Orthorhombic V11Cu from first principles

This crystal was built from V11Co (Immm; itself a constructed crystal) by replacing Co by Cu.

How was it computed?
The geometry is from r2SCAN (our DFT code, 500 eV cutoff) under symmetry constraints. Single-point runs followed with the hybrid HSE06 (our DFT code). Values from PBEsol (our DFT code) follow a separate relaxation.

Computing times, on virtual CPUs of a shared AMD EPYC server
Method | k-points | One run
r2SCAN (our DFT code) | 8×8×8 | 2.3 min on 1 CPU
r2SCAN (VASP) | 8×8×8 | not given
PBEsol (our DFT code) | 8×8×8 | 96 s on 1 CPU
r2SCAN+rVV10 (our DFT code) | 8×8×8 | 96 s on 1 CPU
HSE06 (our DFT code) | 8×8×8 | 2.5 min on 16 CPUs
One run is the wall time to compute the 12-atom cell from scratch, at fixed geometry with those k-points, plus any analysis of its bands, orbitals and charges, which differs between methods.

HSE06 tends to make a metal's bands too wide and its moments too large, so a GGA is often nearer to measurement. The density of states is a broadened average over interpolated bands, and can be 20% or more from the value at the Fermi level itself. A review of the runs doubts the density of states, as the average over energy may be far from the value at the Fermi level itself, and can even change the other way.

What does the calculation predict?
Property | Method and value
Formation energy (eV/atom) | r2SCAN gives 0.012, PBEsol gives 0.014
Volume per atom (Å³) | r2SCAN gives 13.11, PBEsol gives 12.82
Bulk modulus (GPa) | PBEsol gives 193
Density of states within 0.4 eV of E_F (states/eV per atom) | r2SCAN gives 1.19, HSE06 gives 0.85, PBEsol gives 1.25
Shear modulus (GPa) | PBEsol gives 43
Debye temperature from elasticity (K) | PBEsol gives 365

It has no band gap in r2SCAN, and the states at the Fermi level are mainly V d. It has none in HSE06 either. The machine-learned potential PET-OMat-S disagrees on the shear modulus, giving 26 GPa.

What is known of its stability?
At 0 K, PBEsol finds no imaginary vibration at the zone centre.

Where are the atoms?
data_V11Cu
_symmetry_space_group_name_H-M 'Immm'
_symmetry_Int_Tables_number 71
_cell_length_a 4.317
_cell_length_b 5.945
_cell_length_c 12.256
_cell_angle_alpha 90
_cell_angle_beta 90
_cell_angle_gamma 90
loop_
_atom_site_label
_atom_site_fract_x
_atom_site_fract_y
_atom_site_fract_z
V1 0 0 0
V2 0.5 0.2437 0
V3 0 0 0.3352
V4 0.5 0 0.1657
V5 0 0.2428 0.1709
Cu1 0 0.5 0